Relaxed crystal structures

Pd2PtAg (Cmmm), relaxed in r2SCAN:
{"group": "Cmmm", "cell": {"a": 5.629, "b": 7.933, "c": 2.766}, "sites": [["Pd", "4e", 0.25, 0.25, 0], ["Pt", "2c", 0.5, 0, 0.5], ["Ag", "2d", 0, 0, 0.5]]}

PtAg (P4/mmm), relaxed in r2SCAN:
{"group": "P4/mmm", "cell": {"a": 2.767, "c": 4.222}, "sites": [["Pt", "1a", 0, 0, 0], ["Ag", "1d", 0.5, 0.5, 0.5]]}

PdPt3 (Pm-3m), relaxed in r2SCAN:
{"group": "Pm-3m", "cell": {"a": 3.931}, "sites": [["Pd", "1a", 0, 0, 0], ["Pt", "3c", 0, 0.5, 0.5]]}

PdPt3 (P63/mmc), relaxed in r2SCAN:
{"group": "P6_3/mmc", "cell": {"a": 5.473, "c": 4.707}, "sites": [["Pd", "2c", "1/3", "2/3", 0.25], ["Pt", "6h", 0.8337, 0.6674, 0.25]]}

PdPt (P63/mmc), relaxed in r2SCAN:
{"group": "P6_3/mmc", "cell": {"a": 2.757, "c": 18.373}, "sites": [["Pd", "2a", 0, 0, 0], ["Pd", "2d", "1/3", "2/3", 0.75], ["Pt", "4f", "1/3", "2/3", 0.1243]]}

PdPt3 (Pm-3n), relaxed in PBE:
{"group": "Pm-3n", "cell": {"a": 5.051}, "sites": [["Pd", "2a", 0, 0, 0], ["Pt", "6c", 0.25, 0, 0.5]]}

PdPt (P63/mmc), relaxed in r2SCAN:
{"group": "P6_3/mmc", "cell": {"a": 2.758, "c": 9.196}, "sites": [["Pd", "2a", 0, 0, 0], ["Pt", "2c", "1/3", "2/3", 0.25]]}
